Relaxed structures: P4/nmm SrHCl(001) on P63/mmc WSe2(0001)

3 cells of SrHCl(001) on 5 of WSe2(0001), with [110] along [1-100]; the film is strained by −1.1% and −4.8% in the plane and +3.6% along its normal. The learned potential PET-MAD placed the film on the substrate, for up to three pairs of terminations. DFT then relaxed up to 6 Å on each side of the interface, with the rest of the substrate held and the rest of the film rigid, and the same atoms of each slab alone.

The interface (18 Cl, 18 H, 40 Se, 18 Sr and 20 W atoms), relaxed in r2SCAN+rVV10:
114
Lattice="0 5.7146 0 -8.2483 -2.8573 0 0 0 60.48" pbc="T T F"
Se -6.592 -1.912 7.289
Se -8.242 0.946 7.289
Se -4.942 0.946 7.289
Se -1.643 0.946 7.289
Se -3.293 3.803 7.289
W -8.245 -0.959 8.953
W -4.945 -0.959 8.953
W -6.595 1.898 8.953
W -3.296 1.898 8.953
W -1.646 4.755 8.953
Se -6.595 -1.912 10.613
Se -8.245 0.945 10.613
Se -4.945 0.945 10.613
Se -1.646 0.945 10.613
Se -3.296 3.802 10.613
Se -4.949 -0.952 13.929
Se -6.599 1.905 13.929
Se -3.299 1.905 13.929
Se 0 1.905 13.929
Se -1.65 4.762 13.929
W -6.599 -1.905 15.595
W -4.949 0.952 15.595
W -1.65 0.952 15.595
W -3.299 3.81 15.595
W 0 3.81 15.595
Se -4.949 -0.952 17.261
Se -6.599 1.905 17.261
Se -3.299 1.905 17.261
Se 0 1.905 17.261
Se -1.65 4.762 17.261
Se -6.599 -1.905 20.471
Se -4.949 0.952 20.471
Se -1.65 0.952 20.471
Se -3.299 3.81 20.471
Se 0 3.81 20.471
W -4.949 -0.952 22.137
W -6.599 1.905 22.137
W -3.299 1.905 22.137
W 0 1.905 22.137
W -1.65 4.762 22.137
Se -6.599 -1.905 23.803
Se -4.949 0.952 23.803
Se -1.65 0.952 23.803
Se -3.299 3.81 23.803
Se 0 3.81 23.803
Se -4.966 -0.935 27.062
Se -6.611 1.923 27.062
Se -3.317 1.927 27.059
Se -0.012 1.927 27.059
Se -1.665 4.785 27.058
W -6.615 -1.888 28.729
W -4.963 0.969 28.729
W -1.665 0.98 28.721
W -3.314 3.831 28.726
W -0.015 3.832 28.725
Se -4.966 -0.941 30.393
Se -6.612 1.917 30.393
Se -3.313 1.928 30.391
Se -0.017 1.93 30.39
Se -1.664 4.795 30.385
Cl -7.226 -2.322 33.638
Cl -4.477 0.54 33.638
Cl -1.728 3.361 33.636
Sr -7.226 0.527 34.761
Sr -1.728 0.524 34.765
Sr -4.477 3.385 34.761
H -5.851 -0.9 36.204
H -3.102 -0.903 36.203
H -5.852 1.957 36.205
H -3.102 1.955 36.207
H -0.353 1.955 36.206
H -0.353 4.811 36.204
Sr -7.226 -2.33 37.64
Sr -4.477 0.527 37.64
Sr -1.727 3.383 37.641
Cl -7.226 0.527 38.727
Cl -1.727 0.527 38.727
Cl -4.477 3.384 38.727
Cl -7.225 -2.33 40.825
Cl -4.476 0.527 40.825
Cl -1.726 3.384 40.825
Sr -7.226 0.527 41.919
Sr -1.727 0.527 41.919
Sr -4.477 3.384 41.919
H -5.853 -0.902 43.374
H -3.103 -0.903 43.372
H -5.852 1.955 43.372
H -3.104 1.955 43.374
H -0.353 1.955 43.372
H -0.354 4.812 43.374
Sr -7.227 -2.33 44.826
Sr -4.478 0.527 44.826
Sr -1.728 3.384 44.826
Cl -7.226 0.527 45.919
Cl -1.727 0.527 45.919
Cl -4.477 3.384 45.919
Cl -7.225 -2.33 48.017
Cl -4.476 0.527 48.017
Cl -1.726 3.384 48.017
Sr -7.229 0.528 49.127
Sr -1.73 0.527 49.127
Sr -4.479 3.385 49.127
H -5.852 -0.903 50.571
H -3.106 -0.901 50.571
H -5.856 1.956 50.571
H -3.102 1.954 50.571
H -0.357 1.956 50.571
H -0.353 4.811 50.571
Sr -7.226 -2.33 52.014
Sr -4.476 0.528 52.014
Sr -1.727 3.385 52.014
Cl -7.225 0.53 53.198
Cl -1.726 0.53 53.198
Cl -4.476 3.387 53.198

The strained slab of P4/nmm SrHCl(001) alone (18 Cl, 18 H and 18 Sr atoms), relaxed in r2SCAN+rVV10:
54
Lattice="0 5.7146 0 -8.2483 -2.8573 0 0 0 33.6" pbc="T T F"
Cl -7.224 -2.325 6.973
Cl -4.475 0.532 6.973
Cl -1.725 3.39 6.973
Sr -7.225 0.532 8.156
Sr -1.726 0.532 8.156
Sr -4.475 3.389 8.156
H -5.853 -0.899 9.6
H -3.103 -0.9 9.6
H -5.852 1.957 9.6
H -3.103 1.958 9.6
H -0.353 1.957 9.6
H -0.354 4.816 9.6
Sr -7.225 -2.328 11.046
Sr -4.475 0.53 11.046
Sr -1.726 3.387 11.046
Cl -7.225 0.528 12.156
Cl -1.726 0.528 12.156
Cl -4.475 3.386 12.156
Cl -7.224 -2.329 14.254
Cl -4.474 0.528 14.254
Cl -1.725 3.386 14.254
Sr -7.225 0.528 15.348
Sr -1.726 0.528 15.348
Sr -4.475 3.385 15.348
H -5.852 -0.901 16.803
H -3.101 -0.901 16.801
H -5.851 1.956 16.801
H -3.102 1.957 16.803
H -0.352 1.956 16.801
H -0.353 4.814 16.803
Sr -7.226 -2.329 18.255
Sr -4.476 0.528 18.255
Sr -1.727 3.386 18.255
Cl -7.225 0.528 19.348
Cl -1.726 0.528 19.348
Cl -4.475 3.386 19.348
Cl -7.224 -2.329 21.446
Cl -4.474 0.528 21.446
Cl -1.725 3.386 21.446
Sr -7.227 0.529 22.556
Sr -1.728 0.529 22.556
Sr -4.478 3.386 22.556
H -5.851 -0.902 24.001
H -3.105 -0.9 24
H -5.854 1.958 24
H -3.101 1.956 24.001
H -0.355 1.958 24
H -0.352 4.813 24.001
Sr -7.224 -2.328 25.443
Sr -4.475 0.529 25.443
Sr -1.725 3.386 25.443
Cl -7.224 0.531 26.627
Cl -1.725 0.531 26.627
Cl -4.474 3.389 26.627
